Relaxed point defects in CdZn3Se4 (I-42m)

Each is one defect in a periodic cell, named by the atoms that it adds and removes. Nearby atoms may have rearranged, and its site needn't be the most stable one. Unless it was free, the lattice is the bulk crystal's, which may come from another functional.

One Cd vacancy (Cd7Se32Zn24), relaxed in r2SCAN+rVV10:
63
Lattice="-11.5186 0 0 0 -11.5186 0 17.278 17.278 11.4747" pbc="T T T"
Zn -8.716 -8.716 0.036
Cd -5.759 -5.759 0
Cd 0 -5.759 0
Zn -2.803 -2.803 0.036
Cd -5.759 0 0
Se -1.374 -1.374 1.352
Se 1.374 1.374 1.352
Se -7.301 -7.301 1.489
Se -1.514 -7.293 1.504
Se -4.218 -4.218 1.489
Se 1.514 -4.225 1.504
Se -7.293 -1.514 1.504
Se -4.225 1.514 1.504
Zn -0.057 -2.802 2.79
Zn -2.802 -0.057 2.79
Zn 2.802 0.057 2.79
Zn 0.057 2.802 2.79
Zn -2.866 -5.756 2.859
Zn 2.866 -5.762 2.859
Zn -5.756 -2.866 2.859
Zn -5.762 2.866 2.859
Se -1.347 -4.377 4.22
Se 4.403 -4.403 4.226
Se 1.361 -1.361 4.226
Se -4.377 -1.347 4.22
Se 4.377 1.347 4.22
Se -1.361 1.361 4.226
Se -4.403 4.403 4.226
Se 1.347 4.377 4.22
Cd 2.876 -2.876 5.732
Zn 0 0 5.721
Zn 5.759 0 5.737
Cd -2.876 2.876 5.732
Cd 2.883 2.883 5.742
Zn 0 5.759 5.737
Cd 8.635 8.635 5.742
Zn 5.759 5.759 5.754
Se 1.356 1.356 7.249
Se 4.398 4.398 7.249
Se 7.121 7.121 7.249
Se 10.163 10.163 7.249
Se 7.107 1.383 7.255
Se 10.136 4.412 7.255
Se 1.383 7.107 7.255
Se 4.412 10.136 7.255
Zn 11.516 2.893 8.615
Zn 11.522 8.626 8.615
Zn 2.893 11.516 8.615
Zn 8.626 11.522 8.615
Zn 5.816 2.958 8.685
Zn 8.561 5.702 8.685
Zn 2.958 5.816 8.685
Zn 5.702 8.561 8.685
Se 13.053 4.245 9.971
Se 9.985 7.274 9.971
Se 7.274 9.985 9.971
Se 13.06 9.977 9.985
Se 4.245 13.053 9.971
Se 9.977 13.06 9.985
Se 7.133 4.385 10.123
Se 4.385 7.133 10.123
Zn 14.475 8.562 11.439
Zn 8.562 14.475 11.439
